Relaxed surfaces of ScGaO3 (R-3)

Miller indices refer to the conventional cell with roughly a = 5.2 Å, c = 13.9 Å. A slab's termination, or an adsorbate's site, needn't be the most stable one. Unless it was free, the lattice is the bulk crystal's, which may come from another functional.

A (3-1-24) slab (14 Ga, 42 O and 14 Sc atoms), relaxed in PBEsol:
70
Lattice="5.4803 0 0 -0.6277 12.7519 0 0 0 25.2178" pbc="T T F"
O 3.738 12.257 6.861
O 4.244 9.016 7.021
O 2.684 6.394 7.92
Ga 4.111 7.509 7.936
Sc 3.722 10.647 7.863
Sc 4.56 0.999 8.008
O 5.175 5.95 8.031
O 2.033 3.924 8.341
Ga 3.76 4.694 8.371
O 4.696 3.044 8.591
O 0.943 0.794 8.707
Sc 1.298 5.72 9.154
O 3.58 0.024 9.441
O 2.225 10.239 9.442
O -0.294 10.748 9.382
Sc 1.106 2.7 9.503
Ga 1.123 12.084 9.551
O 4.41 8.238 9.785
Ga 0.733 9.088 9.917
O 3.426 5.142 10.286
O 1.563 7.455 10.357
O 0.545 4.408 10.774
O 2.669 2.341 10.925
Sc 3.737 10.081 10.901
Ga 4.165 3.579 11.074
Sc 3.473 6.96 11.136
Ga 3.785 0.643 11.237
O 5.246 1.897 11.179
O 1.229 12.5 11.399
O 0.271 9.505 11.755
O 3.939 11.771 11.995
O 2.944 8.802 12.275
Sc 1.355 1.601 12.401
O 5.075 6.651 12.473
Ga 0.736 4.968 12.597
Ga 1.063 7.903 12.621
O 2.204 6.221 12.745
Sc 0.443 11.271 12.817
O 4.334 4.07 12.943
O 3.34 1.101 13.223
O 1.527 3.366 13.463
O 0.57 0.371 13.819
O 2.033 10.974 14.039
Ga 3.494 12.228 13.981
Sc 3.806 5.911 14.082
Ga 3.114 9.292 14.144
Sc 3.542 2.79 14.317
O 4.61 10.53 14.293
O 1.253 8.463 14.443
O 0.235 5.416 14.86
O 3.853 7.729 14.932
Ga 1.066 3.783 15.3
O 2.869 4.633 15.433
Ga 0.675 0.788 15.667
Sc 0.692 10.171 15.715
O 4.327 0.096 15.777
O 2.093 2.124 15.836
O 5.054 2.632 15.775
Sc 0.501 7.151 16.064
O 0.856 12.077 16.51
O 2.583 9.827 16.627
Ga 3.519 8.178 16.846
O -0.234 8.947 16.876
O 2.104 6.921 17.187
Sc 2.719 11.873 17.21
Ga 3.168 5.362 17.281
O 4.595 6.477 17.298
Sc 3.557 2.225 17.355
O 3.035 3.855 18.197
O 3.541 0.614 18.356

A (01-12) slab (6 Ga, 18 O and 6 Sc atoms), relaxed in PBEsol:
30
Lattice="5.1569 0 0 0 5.4803 0 0 0 24.7525" pbc="T T F"
O 0.763 3.505 7.545
O 1.696 0.834 7.59
Sc 2.432 4.457 7.83
Ga 0.132 1.755 8.042
O 4.144 0.248 8.476
O 3.62 2.849 8.571
Ga 2.616 1.371 9.327
Sc 5.112 4.181 9.414
O 0.863 2.126 9.812
O 1.868 4.844 9.787
O 3.319 1.172 11.143
O 4.306 3.936 11.289
Sc 5.15 1.964 11.598
Ga 2.572 4.758 11.597
O 1.032 0.397 12.384
O 1.547 3.285 12.368
Sc 2.585 1.718 13.154
Ga 0.007 4.404 13.156
O 3.429 5.226 13.464
O 4.416 2.51 13.609
O 1.715 1.556 14.94
O 0.711 4.318 14.966
Sc 2.624 4.981 15.339
Ga 5.119 2.311 15.426
O 4.116 0.833 16.182
O 3.591 3.434 16.276
Ga 2.446 1.927 16.711
Sc 0.146 4.705 16.922
O 1.816 0.177 17.207
O 0.883 2.848 17.163

A (0001) slab (6 Ga, 18 O and 6 Sc atoms), relaxed in PBEsol:
30
Lattice="5.1569 0 0 -2.5785 4.466 0 0 0 28.1802" pbc="T T F"
Ga 0 0 8.257
O 3.392 0.11 8.316
O 0.978 1.474 8.316
O 3.366 2.882 8.316
Sc 0 2.977 9.174
Sc 2.578 1.489 9.694
O -0.739 1.574 10.667
O 1.585 3.039 10.667
O -0.846 4.319 10.667
Ga 0 0 11.569
Ga 0 2.977 12.043
O 0.707 1.384 12.915
O -1.733 3.162 12.915
O 1.026 4.386 12.915
Sc 2.578 1.489 13.705
Sc 0 0 14.475
O 1.872 0.105 15.265
O 4.131 1.568 15.265
O 1.733 2.793 15.265
Ga 0 2.977 16.137
Ga 2.578 1.489 16.611
O 0.846 1.636 17.513
O -1.585 2.915 17.513
O 0.739 4.381 17.513
Sc 0 0 18.487
Sc 0 2.977 19.006
O 1.6 0.015 19.864
O 4.344 1.379 19.864
Ga 2.578 1.489 19.923
O 1.791 3.073 19.864

A (10-17) slab (12 Ga, 36 O and 12 Sc atoms), relaxed in PBEsol:
60
Lattice="5.1569 0 0 -2.5785 11.3913 0 0 0 26.7402" pbc="T T F"
O 1.539 3.836 7.572
O -0.763 5.275 7.98
Ga 0.006 6.763 8.576
Sc 0.106 3.421 8.692
Sc 2.548 4.983 8.672
O 1.784 6.887 8.666
O 0.754 1.432 9.058
O -0.855 8.197 9.23
O 3.312 3.175 9.668
O 1.893 9.686 9.847
Ga -2.503 11.328 10.011
Ga 2.387 1.597 10.058
O 1.009 4.542 10.222
Sc 2.642 7.698 10.38
Sc 0.101 9.275 10.649
O -0.741 11.145 10.645
O 3.467 5.794 10.72
O 4.059 0.922 11.108
Ga 2.612 4.085 11.44
O 0.821 7.4 11.386
Ga 0.046 5.611 11.57
O 1.839 2.25 11.766
O -1.528 8.718 12.035
O -0.835 3.865 12.357
Sc -0.047 2.012 12.499
Sc 2.558 0.292 12.646
O 0.854 9.87 12.61
O 1.561 5.002 12.8
O 0.662 0.094 13.304
Ga -0.027 8.178 13.315
O -0.662 6.346 13.436
Ga 2.606 9.653 13.425
O 3.596 1.438 13.941
Sc 2.598 6.149 14.094
O 1.725 7.961 14.13
Sc 0.047 4.428 14.241
O 0.835 2.575 14.383
O -1.05 9.114 14.705
O 3.318 4.191 14.974
Ga -0.046 0.829 15.17
Ga 2.545 2.355 15.301
O 1.757 10.432 15.354
O 1.098 5.518 15.633
O 1.69 0.647 16.02
O 3.32 6.686 16.096
Sc 2.478 8.557 16.091
Sc -0.064 10.134 16.36
O 4.148 1.899 16.518
Ga 2.77 4.844 16.682
Ga -0.076 6.503 16.729
O 0.685 8.145 16.893
O 1.845 3.266 17.072
O -1.724 9.635 17.51
O -0.754 5.008 17.682
Sc -0.106 3.019 18.048
Sc 2.609 1.457 18.068
O 0.795 10.944 18.074
Ga 2.573 11.069 18.164
O 0.763 1.166 18.76
O 3.618 2.604 19.168

A (10-11) slab (6 Ga, 18 O and 6 Sc atoms), relaxed in PBEsol:
30
Lattice="5.1569 0 0 -2.5785 4.8359 0 0 0 27.251" pbc="T T F"
O 3.72 2.009 7.518
O 1.38 0.192 8.19
Ga 0.127 1.531 8.229
Sc 2.915 3.354 8.607
O 0.947 3.09 8.844
O 4.537 0.741 9.838
Sc 0.127 4.76 9.787
O -1.38 3.304 10.48
Ga 0.059 1.976 11.089
O 1.86 1.268 11.219
O 0.912 3.681 11.642
Ga 2.655 2.971 12.075
O 4.154 1.638 12.608
Sc 2.575 0.173 12.919
O -1.83 4.233 13.365
O 1.83 1.978 13.886
Sc 0.003 1.201 14.332
O 1.003 4.572 14.643
Ga 2.502 3.24 15.176
O -0.912 2.53 15.609
O 0.719 0.107 16.031
Ga -0.059 4.235 16.162
O 1.38 2.907 16.771
O 3.198 0.634 17.413
Sc -0.127 1.451 17.464
O -0.947 3.121 18.407
Sc 2.242 2.857 18.643
Ga -0.127 4.679 19.022
O 1.199 1.183 19.061
O 1.437 4.202 19.733

A (3-1-21) slab (14 Ga, 42 O and 14 Sc atoms), relaxed in PBEsol:
70
Lattice="5.4803 0 0 -1.7986 11.5402 0 0 0 26.9332" pbc="T T F"
O 1.382 8.453 7.526
O 3.646 0.407 7.926
O 4.008 6.555 8.009
Ga 1.98 10.189 8.124
Sc -0.424 8.401 8.459
Sc 2.162 6.86 8.633
O -0.414 3.538 8.753
O 3.679 9.801 8.8
O 0.855 1.261 9.176
Ga -0.556 5.329 9.192
Sc 4.313 1.6 9.298
O 1.529 5.061 9.513
Ga 1.256 3.068 9.678
O 0.86 9.849 9.658
O 0.202 7.145 9.812
Sc -0.71 11.147 10.183
O 2.724 7.613 10.394
O 2.943 2.664 10.488
Ga 2.378 9.495 10.847
O 4.044 5.398 10.878
O 2.776 11.48 10.931
O 0.342 2.819 11.353
Ga -0.987 7.354 11.388
Sc 1.973 5.851 11.477
O -1.208 9.293 11.486
Sc 4.13 3.658 11.949
O 1.886 0.311 11.97
Ga 1.711 2.174 12.48
O 0.49 6.823 12.473
O 1.56 9.595 12.541
Ga 3.8 0.133 12.721
O 2.183 4.256 12.724
O 3.295 6.914 12.955
O 3.594 2 13.152
Sc -0.456 10.135 13.161
O -0.54 4.535 13.781
Sc 1.712 7.941 13.772
O 3.44 11.161 13.978
O 0.871 2.28 14.209
Ga -0.746 6.403 14.212
O -0.304 8.48 14.392
Ga 1.343 4.361 14.454
O 0.765 11.253 14.46
Sc 4.404 2.877 14.985
O 1.168 6.224 14.963
O 2.463 8.783 15.447
Sc 1.081 0.684 15.456
Ga 2.242 10.721 15.545
O 2.712 3.717 15.58
O 3.959 6.595 16.003
O 4.491 1.137 16.055
Ga -1.122 8.58 16.086
O 0.111 3.872 16.446
O -1.469 10.463 16.539
Sc 1.966 6.928 16.75
O 1.053 10.93 17.121
Ga 1.798 3.467 17.255
O 0.395 8.226 17.275
O 1.525 1.475 17.42
Sc 4.222 4.935 17.635
Ga 3.61 1.206 17.741
O 2.199 5.275 17.757
O 3.056 8.274 18.133
O 3.468 2.998 18.18
Sc -0.907 11.216 18.3
Sc 1.679 9.675 18.474
Ga -0.725 7.887 18.809
O 2.728 11.52 18.924
O -0.592 6.128 19.007
O -0.126 9.623 19.407

A (4-2-23) slab (18 Ga, 54 O and 18 Sc atoms), relaxed in PBEsol:
90
Lattice="8.9321 0 0 1.4887 9.5565 0 0 0 26.1996" pbc="T T F"
O 2.834 1.217 7.586
O 8.745 0.2 7.68
O 6.04 0.176 7.832
Ga 7.485 1.601 8.188
O 5.966 2.688 8.219
Sc 1.884 3.121 8.168
Ga 4.588 1.318 8.309
Sc 3.113 9.436 8.537
O 1.458 5.087 8.579
O 8.883 2.83 8.688
Sc 8.925 8.587 8.787
O 7.017 5.457 8.928
O 4.424 5.75 8.932
O 3.563 3.234 9.059
Ga 2.715 6.13 9.472
Ga 5.871 6.916 9.508
O 4.549 8.303 9.479
Sc 5.501 4.105 9.587
O 1.77 7.808 9.646
Sc 8.646 4.749 9.754
O 7.598 0.771 9.999
O 7.418 7.999 10.031
O 1.628 1.034 10.167
O 4.365 1.025 10.203
Ga 8.951 1.998 10.739
Ga 3.092 2.526 10.779
O 1.39 3.482 10.958
O 7.563 3.455 10.99
Sc 5.974 0.301 11.15
O 5.934 6.158 11.278
Sc 4.483 9.243 11.271
O 4.504 3.634 11.395
O 2.771 6.047 11.376
O 9.035 6.053 11.379
Ga 1.518 7.596 11.74
Ga 7.484 7.082 11.954
O 8.868 8.576 12.222
Sc 4.476 5.43 12.397
O 6.131 8.679 12.353
O 3.09 1.561 12.482
Sc 1.435 4.798 12.512
O 2.93 8.697 12.49
O 8.812 1.634 12.614
O 6.062 1.633 12.674
Ga 7.367 3.171 12.888
Ga 4.543 2.651 13.312
O 5.847 4.189 13.526
O 3.097 4.188 13.585
Sc 1.542 1.024 13.688
O 8.82 4.261 13.718
O 1.536 6.681 13.71
Sc 7.434 0.391 13.802
O 7.267 6.7 13.847
O 4.53 6.803 13.977
Ga 5.914 8.296 14.245
Ga 2.948 7.782 14.459
O 7.405 2.187 14.804
O 1.695 9.331 14.823
O 4.363 9.326 14.821
Sc 8.915 6.135 14.929
O 7.464 9.22 14.922
Sc 5.936 5.521 15.05
O 1.588 2.34 15.241
O 4.347 2.367 15.21
Ga 8.817 3.296 15.42
Ga 2.958 3.824 15.46
O 1.35 4.788 16.033
O 7.545 4.797 15.997
O 4.311 5.051 16.2
O 5.981 7.379 16.168
Sc 3.264 1.073 16.445
Sc 6.408 1.716 16.612
O 2.696 7.57 16.553
O 8.849 7.076 16.72
Ga 7.527 8.462 16.692
Ga 1.751 9.248 16.728
O 8.347 2.587 17.14
O 7.485 0.071 17.268
O 4.893 0.365 17.272
Sc 4.473 6.791 17.412
O 3.027 2.992 17.512
O 1.519 0.735 17.621
Sc 1.353 5.943 17.663
Ga 7.321 4.503 17.89
Sc 1.093 2.701 18.032
O 5.943 3.134 17.98
Ga 4.425 4.221 18.012
O 5.87 5.646 18.368
O 3.164 5.621 18.52
O 9.075 4.605 18.614

A (01-15) slab (10 Ga, 30 O and 10 Sc atoms), relaxed in PBEsol:
50
Lattice="5.1569 0 0 2.5785 8.7506 0 0 0 26.491" pbc="T T F"
O 2.943 4.778 7.31
O 7.448 8.294 7.261
Sc 2.782 6.531 8.023
Ga 5.025 1.093 8.064
O 5.798 2.726 8.365
Sc 2.468 3.605 8.689
O 4.613 7.065 8.748
O 3.367 1.566 8.884
Ga 2.445 0.029 9.4
O 1.761 5.486 9.593
O 0.709 0.586 9.84
O 4.123 4.372 10.18
Ga 5.187 6.005 10.259
Sc 5.17 2.65 10.386
O 5.899 7.956 10.827
O 1.838 3.129 11.017
Ga 2.592 5.006 11.388
O 3.619 6.684 11.494
Sc 2.566 8.435 11.506
O 4.312 1.637 11.97
O 6.005 5.625 12.111
Ga 2.578 2.222 12.581
O 1.558 0.562 12.678
Sc 5.151 7.538 12.806
O 3.317 4.116 12.999
O 6.997 8.094 13.492
Sc 5.163 4.672 13.685
O 1.021 2.896 13.813
Ga 5.158 1.237 13.91
O 4.309 6.584 14.38
O 3.423 1.822 14.521
Sc 2.591 3.775 14.985
O 6.695 5.526 14.997
Ga 2.565 7.204 15.103
O 0.741 0.33 15.474
O 4.414 4.253 15.664
Sc 2.566 0.809 16.105
Ga 5.127 6.204 16.232
O 6.191 7.837 16.311
O 1.869 2.872 16.651
O 3.396 6.723 16.898
Ga 5.29 3.43 17.091
O 4.368 1.893 17.607
O 5.7 5.145 17.743
Sc 2.689 8.604 17.802
O 1.938 0.733 18.127
Ga 2.71 2.366 18.427
Sc 2.375 5.678 18.468
O 2.865 3.915 19.23
O 2.214 7.432 19.181
